Relaxed structures from a DFT study of an adlayer of CHC on Ni/Si-terminated NiSi(111)

They can include metastable forms and reference structures, such as a clean host or a free molecule. Learned potentials proposed many of the starting structures, and made any amorphous part.

A slab (C10H5Ni42Si48), relaxed in rev-vdW-DF2 with the first 51 atoms held:
105
Lattice="12.2077 0 0 -3.6401 9.4845 0 0 0 25" pbc="T T F"
Si 10.925 0.632 6
Si 5.643 3.794 6
Si 0.36 6.955 6
Ni 10.224 2.833 6.214
Ni 4.942 5.995 6.214
Ni -0.341 9.156 6.214
Si 5.426 0.475 6.349
Si 0.144 3.637 6.349
Si 7.069 6.798 6.349
Si 1.746 1.488 6.425
Si 8.671 4.65 6.425
Si 3.389 7.811 6.425
Ni 3.874 2.291 6.56
Ni -1.409 5.453 6.56
Ni 5.516 8.614 6.56
Si 8.455 1.331 6.774
Si 3.172 4.492 6.774
Si -2.11 7.654 6.774
Ni 6.365 2.25 7.511
Ni 1.083 5.412 7.511
Ni 8.008 8.573 7.511
Ni -0.119 1.743 7.78
Ni 6.806 4.905 7.78
Ni 1.523 8.066 7.78
Si 9.998 2.662 8.517
Si 4.716 5.824 8.517
Si -0.567 8.985 8.517
Ni 2.372 1.702 8.731
Ni 9.297 4.863 8.731
Ni 4.015 8.025 8.731
Si 6.102 0.357 8.942
Si 4.499 2.505 8.866
Si 0.82 3.518 8.942
Si -0.783 5.667 8.866
Si 7.745 6.68 8.942
Si 6.142 8.828 8.866
Ni 8.229 1.16 9.077
Ni 2.947 4.321 9.077
Ni -2.336 7.483 9.077
Si 0.603 0.2 9.291
Si 7.528 3.361 9.291
Si 2.246 6.522 9.291
Ni 10.721 1.119 10.028
Ni 5.438 4.28 10.028
Ni 0.156 7.441 10.028
Ni 4.236 0.612 10.296
Ni -1.046 3.773 10.296
Ni 5.879 6.934 10.296
Si 2.147 1.531 11.033
Si 9.072 4.692 11.033
Si 3.789 7.854 11.033
Ni 1.438 3.749 11.332
Ni 8.311 6.877 11.326
Ni 6.657 0.58 11.433
Si 8.826 1.362 11.384
Si -0.088 5.554 11.358
Si -1.744 7.63 11.388
Si 6.852 8.719 11.441
Si 5.188 2.399 11.515
Ni 7.333 3.155 11.53
Si 3.613 4.487 11.463
Ni 0.414 0.002 11.582
Ni 2.052 6.322 11.55
Si -0.268 2.206 11.731
Si 1.283 8.533 11.774
Si 6.613 5.32 11.925
Ni 9.876 3.109 12.414
Ni 4.532 6.305 12.556
Ni -0.877 9.355 12.566
Ni -1.939 5.705 12.654
Ni 4.943 8.915 12.714
Ni 3.339 2.592 12.837
Ni 0.506 5.615 13.561
Si 8.062 6.707 13.723
Ni 7.49 8.973 13.737
Si 9.464 1.287 13.819
Ni 5.934 2.392 13.831
Si 1.106 3.425 13.781
Si 2.521 6.566 13.815
Ni -0.616 1.933 13.896
Si 2.983 9.357 13.856
Ni 1 8.171 13.987
Si 1.107 0.511 14.115
Si -1.065 7.278 14.103
Si -1.232 4.134 14.204
Si 3.971 0.85 14.261
Ni 6.315 5.169 14.254
Si 5.789 7.632 14.28
C 3.971 5.753 14.627
C 9.629 6.236 14.594
C 8.089 2.053 14.808
C 2.481 2.808 14.836
Si 3.922 3.893 14.796
C 6.97 1.226 15.127
Si 8.142 3.896 15.141
C 2.488 1.387 15.347
C 5.588 3.541 15.358
C 9.73 4.943 15.414
C 5.001 6.426 15.4
H 6.458 1.281 16.097
C 6.591 4.156 16.098
H 2.379 1.238 16.432
H 9.98 5.051 16.483
H 5.163 6.242 16.463
H 6.415 4.703 17.029

A slab (C10H5Ni42Si48), relaxed in rev-vdW-DF2 with the first 51 atoms held:
105
Lattice="12.2077 0 0 -3.6401 9.4845 0 0 0 25" pbc="T T F"
Si 10.925 0.632 6
Si 5.643 3.794 6
Si 0.36 6.955 6
Ni 10.224 2.833 6.214
Ni 4.942 5.995 6.214
Ni -0.341 9.156 6.214
Si 5.426 0.475 6.349
Si 0.144 3.637 6.349
Si 7.069 6.798 6.349
Si 1.746 1.488 6.425
Si 8.671 4.65 6.425
Si 3.389 7.811 6.425
Ni 3.874 2.291 6.56
Ni -1.409 5.453 6.56
Ni 5.516 8.614 6.56
Si 8.455 1.331 6.774
Si 3.172 4.492 6.774
Si -2.11 7.654 6.774
Ni 6.365 2.25 7.511
Ni 1.083 5.412 7.511
Ni 8.008 8.573 7.511
Ni -0.119 1.743 7.78
Ni 6.806 4.905 7.78
Ni 1.523 8.066 7.78
Si 9.998 2.662 8.517
Si 4.716 5.824 8.517
Si -0.567 8.985 8.517
Ni 2.372 1.702 8.731
Ni 9.297 4.863 8.731
Ni 4.015 8.025 8.731
Si 6.102 0.357 8.942
Si 4.499 2.505 8.866
Si 0.82 3.518 8.942
Si -0.783 5.667 8.866
Si 7.745 6.68 8.942
Si 6.142 8.828 8.866
Ni 8.229 1.16 9.077
Ni 2.947 4.321 9.077
Ni -2.336 7.483 9.077
Si 0.603 0.2 9.291
Si 7.528 3.361 9.291
Si 2.246 6.522 9.291
Ni 10.721 1.119 10.028
Ni 5.438 4.28 10.028
Ni 0.156 7.441 10.028
Ni 4.236 0.612 10.296
Ni -1.046 3.773 10.296
Ni 5.879 6.934 10.296
Si 2.147 1.531 11.033
Si 9.072 4.692 11.033
Si 3.789 7.854 11.033
Ni 1.402 3.738 11.308
Ni 8.314 6.882 11.306
Ni 6.68 0.573 11.387
Si 8.836 1.35 11.396
Si 3.587 4.473 11.425
Si -1.753 7.636 11.394
Si 5.213 2.393 11.464
Si -0.143 5.556 11.474
Si 6.848 8.727 11.457
Ni 0.4 0.033 11.63
Ni 7.335 3.169 11.583
Ni 2.024 6.298 11.587
Si -0.313 2.233 11.772
Si 6.575 5.342 11.786
Si 1.321 8.52 11.775
Ni -0.782 9.382 12.409
Ni 9.749 3.132 12.522
Ni 4.513 6.298 12.534
Ni 3.329 2.549 12.698
Ni 4.938 8.901 12.73
Ni -1.992 5.801 12.786
Ni 5.888 2.304 13.741
Ni 0.448 5.562 13.743
Si 7.91 6.611 13.66
Ni 7.425 8.908 13.736
Si 1.117 3.39 13.799
Si 2.587 6.356 13.836
Si 9.427 1.224 13.916
Ni -0.606 1.855 13.924
Si 3.019 9.335 13.857
Ni 6.191 5.047 14.003
Ni 1.132 8.125 13.968
Si 1.181 0.281 14.141
Si 4.017 0.804 14.143
Si -1.323 4.057 14.277
Si 5.729 7.539 14.292
Si 8.085 3.768 14.404
Si 4.214 3.653 14.515
C 4.168 5.546 14.549
Si -1.692 7.519 14.558
C 2.592 2.758 14.717
C 9.353 6.114 14.684
C 7.965 1.966 14.875
C -0.052 7.038 15.097
C 6.861 1.154 15.191
C 2.54 1.33 15.223
C 9.47 4.775 15.354
C 5.126 6.228 15.416
C 1.195 6.625 15.389
H 6.23 1.289 16.079
H 2.449 1.198 16.313
H 1.678 6.416 16.348
H 9.446 4.744 16.454
H 5.284 5.999 16.473

A slab (C12H6Ni42Si48), relaxed in rev-vdW-DF2 with the first 51 atoms held:
108
Lattice="12.2077 0 0 -3.6401 9.4845 0 0 0 25" pbc="T T F"
Si 10.925 0.632 6
Si 5.643 3.794 6
Si 0.36 6.955 6
Ni 10.224 2.833 6.214
Ni 4.942 5.995 6.214
Ni -0.341 9.156 6.214
Si 5.426 0.475 6.349
Si 0.144 3.637 6.349
Si 7.069 6.798 6.349
Si 1.746 1.488 6.425
Si 8.671 4.65 6.425
Si 3.389 7.811 6.425
Ni 3.874 2.291 6.56
Ni -1.409 5.453 6.56
Ni 5.516 8.614 6.56
Si 8.455 1.331 6.774
Si 3.172 4.492 6.774
Si -2.11 7.654 6.774
Ni 6.365 2.25 7.511
Ni 1.083 5.412 7.511
Ni 8.008 8.573 7.511
Ni -0.119 1.743 7.78
Ni 6.806 4.905 7.78
Ni 1.523 8.066 7.78
Si 9.998 2.662 8.517
Si 4.716 5.824 8.517
Si -0.567 8.985 8.517
Ni 2.372 1.702 8.731
Ni 9.297 4.863 8.731
Ni 4.015 8.025 8.731
Si 6.102 0.357 8.942
Si 4.499 2.505 8.866
Si 0.82 3.518 8.942
Si -0.783 5.667 8.866
Si 7.745 6.68 8.942
Si 6.142 8.828 8.866
Ni 8.229 1.16 9.077
Ni 2.947 4.321 9.077
Ni -2.336 7.483 9.077
Si 0.603 0.2 9.291
Si 7.528 3.361 9.291
Si 2.246 6.522 9.291
Ni 10.721 1.119 10.028
Ni 5.438 4.28 10.028
Ni 0.156 7.441 10.028
Ni 4.236 0.612 10.296
Ni -1.046 3.773 10.296
Ni 5.879 6.934 10.296
Si 2.147 1.531 11.033
Si 9.072 4.692 11.033
Si 3.789 7.854 11.033
Ni 1.396 3.724 11.293
Ni 8.312 6.891 11.323
Ni 6.686 0.561 11.41
Si 8.846 1.349 11.386
Si 5.214 2.39 11.446
Si 3.57 4.448 11.407
Si -1.747 7.628 11.399
Si -0.155 5.549 11.486
Si 6.827 8.728 11.469
Ni 0.406 0.019 11.62
Ni 7.326 3.169 11.581
Ni 2.003 6.28 11.561
Si -0.323 2.228 11.806
Si 6.588 5.35 11.769
Si 1.333 8.507 11.771
Ni 4.507 6.241 12.446
Ni -0.747 9.384 12.38
Ni 9.736 3.151 12.545
Ni 3.348 2.536 12.698
Ni -2.004 5.809 12.798
Ni 4.939 8.902 12.784
Ni 5.885 2.271 13.716
Si 7.844 6.56 13.701
Ni 7.569 8.83 13.691
Si 1.145 3.41 13.796
Ni 0.462 5.566 13.764
Si 2.625 6.357 13.782
Si 9.227 1.35 13.863
Si 3.016 9.301 13.901
Ni -0.562 1.881 14.009
Ni 6.192 4.998 13.957
Ni 1.139 8.089 13.973
Si 1.289 0.283 14.07
Si 4.036 0.781 14.14
Si -1.324 4.086 14.288
Si 8.082 3.814 14.39
Si 4.222 3.665 14.505
C 4.232 5.563 14.463
Si -1.713 7.506 14.555
C 2.607 2.763 14.718
C 9.327 6.11 14.704
Si 5.63 7.936 14.684
C 7.755 2.052 14.832
C 10.575 0.794 15.091
C -0.073 7.043 15.128
C 6.761 1.149 15.231
C 2.561 1.331 15.213
C 5.194 6.255 15.31
C 9.474 4.772 15.383
C 1.163 6.62 15.409
C 6.745 9.041 15.694
H 6.145 1.236 16.134
H 2.449 1.187 16.299
H 5.38 5.939 16.345
H 1.697 6.404 16.337
H 9.447 4.744 16.484
H 7.342 8.698 16.551

A slab (C12H6Ni42Si48), relaxed in rev-vdW-DF2 with the first 51 atoms held:
108
Lattice="12.2077 0 0 -3.6401 9.4845 0 0 0 25" pbc="T T F"
Si 10.925 0.632 6
Si 5.643 3.794 6
Si 0.36 6.955 6
Ni 10.224 2.833 6.214
Ni 4.942 5.995 6.214
Ni -0.341 9.156 6.214
Si 5.426 0.475 6.349
Si 0.144 3.637 6.349
Si 7.069 6.798 6.349
Si 1.746 1.488 6.425
Si 8.671 4.65 6.425
Si 3.389 7.811 6.425
Ni 3.874 2.291 6.56
Ni -1.409 5.453 6.56
Ni 5.516 8.614 6.56
Si 8.455 1.331 6.774
Si 3.172 4.492 6.774
Si -2.11 7.654 6.774
Ni 6.365 2.25 7.511
Ni 1.083 5.412 7.511
Ni 8.008 8.573 7.511
Ni -0.119 1.743 7.78
Ni 6.806 4.905 7.78
Ni 1.523 8.066 7.78
Si 9.998 2.662 8.517
Si 4.716 5.824 8.517
Si -0.567 8.985 8.517
Ni 2.372 1.702 8.731
Ni 9.297 4.863 8.731
Ni 4.015 8.025 8.731
Si 6.102 0.357 8.942
Si 4.499 2.505 8.866
Si 0.82 3.518 8.942
Si -0.783 5.667 8.866
Si 7.745 6.68 8.942
Si 6.142 8.828 8.866
Ni 8.229 1.16 9.077
Ni 2.947 4.321 9.077
Ni -2.336 7.483 9.077
Si 0.603 0.2 9.291
Si 7.528 3.361 9.291
Si 2.246 6.522 9.291
Ni 10.721 1.119 10.028
Ni 5.438 4.28 10.028
Ni 0.156 7.441 10.028
Ni 4.236 0.612 10.296
Ni -1.046 3.773 10.296
Ni 5.879 6.934 10.296
Si 2.147 1.531 11.033
Si 9.072 4.692 11.033
Si 3.789 7.854 11.033
Ni 8.303 6.863 11.347
Ni 6.654 0.573 11.427
Si 8.818 1.322 11.384
Ni 1.405 3.768 11.37
Si -0.155 5.576 11.37
Si -1.75 7.637 11.422
Si 6.862 8.708 11.429
Si 5.191 2.398 11.501
Ni 7.339 3.139 11.535
Si 3.593 4.487 11.455
Ni 0.406 0.01 11.598
Ni 2.037 6.324 11.593
Si -0.278 2.2 11.715
Si 1.283 8.536 11.757
Si 6.582 5.297 11.908
Ni 9.867 3.061 12.399
Ni -0.816 9.411 12.425
Ni 4.508 6.281 12.564
Ni 4.953 8.859 12.685
Ni 3.356 2.601 12.804
Ni -1.959 5.784 12.772
Ni 0.556 5.411 13.508
Si 1.086 3.247 13.726
Si 7.994 6.528 13.723
Ni 7.488 8.828 13.702
Si 9.47 1.191 13.815
Ni 5.965 2.279 13.807
Si 3.001 9.249 13.805
Ni -0.589 1.762 13.859
Si 2.501 6.555 13.915
Ni 0.964 8.175 13.932
Si 1.187 0.237 14.177
Si 3.96 0.84 14.174
Si -1.262 4.026 14.169
Ni 6.26 5.042 14.24
Si 5.773 7.558 14.26
Si -1.608 7.509 14.645
C 3.961 5.705 14.669
C 9.492 6.041 14.696
C 8.074 1.893 14.827
C 2.47 2.726 14.79
Si 3.879 3.848 14.783
C 0.85 6.489 15.006
C 6.954 1.063 15.12
Si 8.098 3.71 15.172
C 2.509 1.304 15.305
C 5.54 3.422 15.317
C 9.682 4.722 15.436
C 5.024 6.358 15.409
C 0 7.37 15.642
H 6.413 1.124 16.074
C 6.538 4.018 16.085
H 2.431 1.165 16.394
H 9.962 4.799 16.502
H 5.211 6.182 16.469
H 0.209 7.885 16.587
H 6.353 4.566 17.014

A slab (C12H6Ni42Si48), relaxed in rev-vdW-DF2 with the first 51 atoms held:
108
Lattice="12.2077 0 0 -3.6401 9.4845 0 0 0 25" pbc="T T F"
Si 10.925 0.632 6
Si 5.643 3.794 6
Si 0.36 6.955 6
Ni 10.224 2.833 6.214
Ni 4.942 5.995 6.214
Ni -0.341 9.156 6.214
Si 5.426 0.475 6.349
Si 0.144 3.637 6.349
Si 7.069 6.798 6.349
Si 1.746 1.488 6.425
Si 8.671 4.65 6.425
Si 3.389 7.811 6.425
Ni 3.874 2.291 6.56
Ni -1.409 5.453 6.56
Ni 5.516 8.614 6.56
Si 8.455 1.331 6.774
Si 3.172 4.492 6.774
Si -2.11 7.654 6.774
Ni 6.365 2.25 7.511
Ni 1.083 5.412 7.511
Ni 8.008 8.573 7.511
Ni -0.119 1.743 7.78
Ni 6.806 4.905 7.78
Ni 1.523 8.066 7.78
Si 9.998 2.662 8.517
Si 4.716 5.824 8.517
Si -0.567 8.985 8.517
Ni 2.372 1.702 8.731
Ni 9.297 4.863 8.731
Ni 4.015 8.025 8.731
Si 6.102 0.357 8.942
Si 4.499 2.505 8.866
Si 0.82 3.518 8.942
Si -0.783 5.667 8.866
Si 7.745 6.68 8.942
Si 6.142 8.828 8.866
Ni 8.229 1.16 9.077
Ni 2.947 4.321 9.077
Ni -2.336 7.483 9.077
Si 0.603 0.2 9.291
Si 7.528 3.361 9.291
Si 2.246 6.522 9.291
Ni 10.721 1.119 10.028
Ni 5.438 4.28 10.028
Ni 0.156 7.441 10.028
Ni 4.236 0.612 10.296
Ni -1.046 3.773 10.296
Ni 5.879 6.934 10.296
Si 2.147 1.531 11.033
Si 9.072 4.692 11.033
Si 3.789 7.854 11.033
Ni 1.395 3.728 11.309
Ni 8.308 6.875 11.296
Ni 6.684 0.574 11.376
Si 8.844 1.359 11.369
Si 5.213 2.397 11.438
Si 3.58 4.474 11.415
Si -1.757 7.63 11.382
Si -0.152 5.556 11.48
Si 6.841 8.738 11.478
Ni 7.333 3.167 11.602
Ni 2.015 6.291 11.585
Ni 0.406 0.029 11.673
Si -0.332 2.227 11.793
Si 6.565 5.344 11.777
Si 1.339 8.517 11.763
Ni -0.748 9.377 12.369
Ni 4.493 6.301 12.52
Ni 9.723 3.13 12.574
Ni 3.346 2.55 12.69
Ni -2.011 5.814 12.796
Ni 4.925 8.931 12.763
Ni 5.862 2.308 13.73
Si 7.908 6.598 13.655
Si 1.113 3.404 13.771
Ni 0.438 5.565 13.763
Si 2.58 6.36 13.826
Ni 7.423 8.878 13.784
Si 9.156 1.307 13.934
Si 2.994 9.334 13.889
Ni -0.626 1.908 13.98
Ni 6.153 5.09 13.993
Ni 1.114 8.113 13.96
Si 1.255 0.23 14.082
Si 4.028 0.796 14.115
Si -1.35 4.12 14.288
Si 5.693 7.486 14.256
Si 8.024 3.84 14.396
Si 4.184 3.654 14.526
C 4.139 5.544 14.57
Si -1.676 7.489 14.569
C 2.567 2.74 14.697
C 9.33 6.122 14.714
C 7.689 2.08 14.849
C -0.045 7.032 15.136
C 10.399 0.789 15.182
C 6.693 1.173 15.242
C 2.537 1.308 15.184
C 9.436 4.775 15.384
C 5.098 6.226 15.437
C 1.211 6.636 15.399
C 11.663 0.525 15.486
H 6.077 1.242 16.146
H 2.444 1.159 16.274
H 1.722 6.433 16.345
H -0.036 0.335 16.433
H 9.403 4.742 16.484
H 5.263 5.998 16.492

A slab (C14H7Ni42Si48), relaxed in rev-vdW-DF2 with the first 51 atoms held:
111
Lattice="12.2077 0 0 -3.6401 9.4845 0 0 0 25" pbc="T T F"
Si 10.925 0.632 6
Si 5.643 3.794 6
Si 0.36 6.955 6
Ni 10.224 2.833 6.214
Ni 4.942 5.995 6.214
Ni -0.341 9.156 6.214
Si 5.426 0.475 6.349
Si 0.144 3.637 6.349
Si 7.069 6.798 6.349
Si 1.746 1.488 6.425
Si 8.671 4.65 6.425
Si 3.389 7.811 6.425
Ni 3.874 2.291 6.56
Ni -1.409 5.453 6.56
Ni 5.516 8.614 6.56
Si 8.455 1.331 6.774
Si 3.172 4.492 6.774
Si -2.11 7.654 6.774
Ni 6.365 2.25 7.511
Ni 1.083 5.412 7.511
Ni 8.008 8.573 7.511
Ni -0.119 1.743 7.78
Ni 6.806 4.905 7.78
Ni 1.523 8.066 7.78
Si 9.998 2.662 8.517
Si 4.716 5.824 8.517
Si -0.567 8.985 8.517
Ni 2.372 1.702 8.731
Ni 9.297 4.863 8.731
Ni 4.015 8.025 8.731
Si 6.102 0.357 8.942
Si 4.499 2.505 8.866
Si 0.82 3.518 8.942
Si -0.783 5.667 8.866
Si 7.745 6.68 8.942
Si 6.142 8.828 8.866
Ni 8.229 1.16 9.077
Ni 2.947 4.321 9.077
Ni -2.336 7.483 9.077
Si 0.603 0.2 9.291
Si 7.528 3.361 9.291
Si 2.246 6.522 9.291
Ni 10.721 1.119 10.028
Ni 5.438 4.28 10.028
Ni 0.156 7.441 10.028
Ni 4.236 0.612 10.296
Ni -1.046 3.773 10.296
Ni 5.879 6.934 10.296
Si 2.147 1.531 11.033
Si 9.072 4.692 11.033
Si 3.789 7.854 11.033
Ni 1.404 3.726 11.303
Ni 8.291 6.881 11.325
Ni 6.657 0.577 11.365
Si 8.81 1.329 11.351
Si 3.583 4.472 11.432
Si -1.764 7.614 11.387
Si 5.191 2.4 11.513
Ni 7.32 3.161 11.548
Si -0.146 5.555 11.484
Si 6.818 8.724 11.458
Ni 2.003 6.303 11.605
Ni 0.4 0.013 11.663
Si -0.3 2.203 11.753
Si 6.569 5.32 11.815
Si 1.331 8.524 11.785
Ni 9.815 3.048 12.415
Ni -0.759 9.368 12.369
Ni 4.472 6.294 12.477
Ni 4.917 8.938 12.742
Ni 3.324 2.601 12.778
Ni -2.027 5.781 12.778
Si 0.954 3.351 13.707
Si 7.891 6.523 13.699
Ni 7.339 8.767 13.726
Ni 5.797 2.377 13.844
Ni 0.359 5.546 13.777
Si 9.102 1.359 13.883
Ni 11.499 1.828 13.914
Si 2.634 6.108 13.863
Si 3 9.309 13.889
Ni 6.224 5.03 13.986
Ni 1.152 8.047 13.967
Si 1.16 0.142 14.075
Si 3.987 0.788 14.143
Si -1.454 4.063 14.224
Si 5.53 7.31 14.229
Si -1.673 7.437 14.53
C 2.362 2.655 14.662
Si 3.545 4.043 14.67
C 9.347 6.065 14.72
C 7.679 2.113 14.847
C 10.336 0.714 15.082
C 2.423 1.241 15.166
C 6.704 1.155 15.212
C 5.25 3.812 15.197
Si 7.803 3.903 15.241
C -0.049 7.035 15.157
C 11.596 0.395 15.395
C 1.181 6.58 15.411
C 9.481 4.756 15.485
C 6.21 4.39 16.02
C 4.966 7.476 15.967
H 6.127 1.179 16.146
H 2.314 1.098 16.256
H 1.691 6.332 16.346
H 12.051 0.202 16.37
H 9.78 4.847 16.544
H 5.975 5.101 16.818
C 4.602 7.587 17.128
H 4.284 7.712 18.144

A slab (C14H7Ni42Si48), relaxed in rev-vdW-DF2 with the first 51 atoms held:
111
Lattice="12.2077 0 0 -3.6401 9.4845 0 0 0 25" pbc="T T F"
Si 10.925 0.632 6
Si 5.643 3.794 6
Si 0.36 6.955 6
Ni 10.224 2.833 6.214
Ni 4.942 5.995 6.214
Ni -0.341 9.156 6.214
Si 5.426 0.475 6.349
Si 0.144 3.637 6.349
Si 7.069 6.798 6.349
Si 1.746 1.488 6.425
Si 8.671 4.65 6.425
Si 3.389 7.811 6.425
Ni 3.874 2.291 6.56
Ni -1.409 5.453 6.56
Ni 5.516 8.614 6.56
Si 8.455 1.331 6.774
Si 3.172 4.492 6.774
Si -2.11 7.654 6.774
Ni 6.365 2.25 7.511
Ni 1.083 5.412 7.511
Ni 8.008 8.573 7.511
Ni -0.119 1.743 7.78
Ni 6.806 4.905 7.78
Ni 1.523 8.066 7.78
Si 9.998 2.662 8.517
Si 4.716 5.824 8.517
Si -0.567 8.985 8.517
Ni 2.372 1.702 8.731
Ni 9.297 4.863 8.731
Ni 4.015 8.025 8.731
Si 6.102 0.357 8.942
Si 4.499 2.505 8.866
Si 0.82 3.518 8.942
Si -0.783 5.667 8.866
Si 7.745 6.68 8.942
Si 6.142 8.828 8.866
Ni 8.229 1.16 9.077
Ni 2.947 4.321 9.077
Ni -2.336 7.483 9.077
Si 0.603 0.2 9.291
Si 7.528 3.361 9.291
Si 2.246 6.522 9.291
Ni 10.721 1.119 10.028
Ni 5.438 4.28 10.028
Ni 0.156 7.441 10.028
Ni 4.236 0.612 10.296
Ni -1.046 3.773 10.296
Ni 5.879 6.934 10.296
Si 2.147 1.531 11.033
Si 9.072 4.692 11.033
Si 3.789 7.854 11.033
Ni 8.307 6.886 11.345
Si 8.804 1.303 11.387
Ni 1.407 3.756 11.351
Si 3.582 4.434 11.409
Si -0.15 5.56 11.409
Si -1.754 7.651 11.38
Ni 6.639 0.55 11.488
Si 5.204 2.393 11.505
Ni 7.346 3.138 11.544
Ni 2.011 6.294 11.529
Si 6.824 8.698 11.46
Ni 0.391 0.008 11.579
Si -0.275 2.195 11.711
Si 1.243 8.514 11.803
Si 6.647 5.308 11.908
Ni 9.873 3.066 12.375
Ni 4.556 6.201 12.373
Ni -0.846 9.387 12.478
Ni -1.964 5.805 12.746
Ni 3.354 2.59 12.792
Ni 4.938 8.84 12.796
Ni 0.59 5.55 13.614
Si 2.702 6.717 13.649
Si 1.082 3.322 13.713
Ni 7.491 8.865 13.68
Si 9.439 1.256 13.79
Ni 5.965 2.299 13.814
Si 7.902 6.615 13.788
Ni -0.613 1.845 13.868
Si 2.971 9.286 13.884
Ni 0.953 8.121 14.036
Si 1.144 0.356 14.198
Si 3.976 0.84 14.194
Si -1.278 4.083 14.15
Ni 6.3 5 14.186
C 4.056 5.747 14.48
Si -1.618 7.627 14.547
C 9.487 6.126 14.626
Si 3.9 3.904 14.72
C 8.04 1.966 14.802
C 2.48 2.792 14.755
Si 5.73 8.091 14.819
Si 8.09 3.791 15.146
C 0.454 6.471 15.139
C 6.951 1.127 15.166
C 5.098 6.385 15.24
C 2.517 1.379 15.3
C 5.536 3.467 15.321
C 9.677 4.824 15.402
C -0.145 7.48 15.784
H 6.431 1.211 16.128
C 6.533 4.058 16.087
H 5.22 6.115 16.295
H 2.442 1.266 16.394
H 9.948 4.917 16.469
C 5.756 8.896 16.475
H -0.06 7.87 16.8
H 6.344 4.629 17.001
C 5.814 9.353 17.605
H 9.507 0.289 18.589

A slab (C16H8Ni42Si48), relaxed in rev-vdW-DF2 with the first 51 atoms held:
114
Lattice="12.2077 0 0 -3.6401 9.4845 0 0 0 25" pbc="T T F"
Si 10.925 0.632 6
Si 5.643 3.794 6
Si 0.36 6.955 6
Ni 10.224 2.833 6.214
Ni 4.942 5.995 6.214
Ni -0.341 9.156 6.214
Si 5.426 0.475 6.349
Si 0.144 3.637 6.349
Si 7.069 6.798 6.349
Si 1.746 1.488 6.425
Si 8.671 4.65 6.425
Si 3.389 7.811 6.425
Ni 3.874 2.291 6.56
Ni -1.409 5.453 6.56
Ni 5.516 8.614 6.56
Si 8.455 1.331 6.774
Si 3.172 4.492 6.774
Si -2.11 7.654 6.774
Ni 6.365 2.25 7.511
Ni 1.083 5.412 7.511
Ni 8.008 8.573 7.511
Ni -0.119 1.743 7.78
Ni 6.806 4.905 7.78
Ni 1.523 8.066 7.78
Si 9.998 2.662 8.517
Si 4.716 5.824 8.517
Si -0.567 8.985 8.517
Ni 2.372 1.702 8.731
Ni 9.297 4.863 8.731
Ni 4.015 8.025 8.731
Si 6.102 0.357 8.942
Si 4.499 2.505 8.866
Si 0.82 3.518 8.942
Si -0.783 5.667 8.866
Si 7.745 6.68 8.942
Si 6.142 8.828 8.866
Ni 8.229 1.16 9.077
Ni 2.947 4.321 9.077
Ni -2.336 7.483 9.077
Si 0.603 0.2 9.291
Si 7.528 3.361 9.291
Si 2.246 6.522 9.291
Ni 10.721 1.119 10.028
Ni 5.438 4.28 10.028
Ni 0.156 7.441 10.028
Ni 4.236 0.612 10.296
Ni -1.046 3.773 10.296
Ni 5.879 6.934 10.296
Si 2.147 1.531 11.033
Si 9.072 4.692 11.033
Si 3.789 7.854 11.033
Si 8.827 1.322 11.347
Ni 1.417 3.736 11.266
Ni 6.666 0.559 11.448
Si 3.572 4.45 11.387
Ni 8.281 6.864 11.354
Si -1.777 7.645 11.383
Si 5.199 2.394 11.491
Si -0.176 5.557 11.466
Ni 1.965 6.293 11.518
Si 6.83 8.706 11.492
Ni 7.334 3.143 11.556
Ni 0.392 0.023 11.69
Si -0.262 2.219 11.719
Si 1.293 8.516 11.773
Si 6.593 5.3 11.93
Ni 9.861 3.076 12.391
Ni 4.5 6.218 12.392
Ni -0.769 9.39 12.395
Ni 3.348 2.598 12.768
Ni -2.03 5.819 12.776
Ni 4.943 8.902 12.801
Si 1.037 3.46 13.675
Si 2.565 6.54 13.659
Si 9.202 1.409 13.798
Ni 5.864 2.362 13.85
Ni 0.411 5.645 13.758
Si 7.78 6.575 13.817
Ni 7.357 8.817 13.8
Si 2.981 9.294 13.841
Ni -0.612 1.922 13.875
Ni 1.052 8.155 14.004
Si 1.183 0.209 14.112
Si 3.959 0.831 14.165
Si -1.386 4.121 14.183
Ni 6.157 5.001 14.236
C 3.982 5.654 14.452
Si -1.704 7.476 14.523
C 2.379 2.735 14.686
Si 3.819 3.823 14.717
C 9.329 6.08 14.689
C 7.769 2.08 14.758
Si 5.465 8.058 14.839
C 10.437 0.898 15.057
C 6.796 1.13 15.161
C 2.432 1.317 15.202
Si 7.913 3.848 15.229
C -0.107 7.065 15.219
C 4.926 6.34 15.278
C 11.688 0.54 15.389
C 5.415 3.467 15.431
C 1.14 6.657 15.413
C 9.543 4.779 15.456
H 6.288 1.138 16.132
C 6.381 4.076 16.206
H 2.325 1.182 16.292
H 5.024 6.076 16.336
H 1.765 6.44 16.28
H -0.115 0.37 16.392
H 9.833 4.879 16.517
C 5.276 8.78 16.533
H 6.173 4.636 17.123
C 5.116 9.076 17.707
H 4.982 9.379 18.726
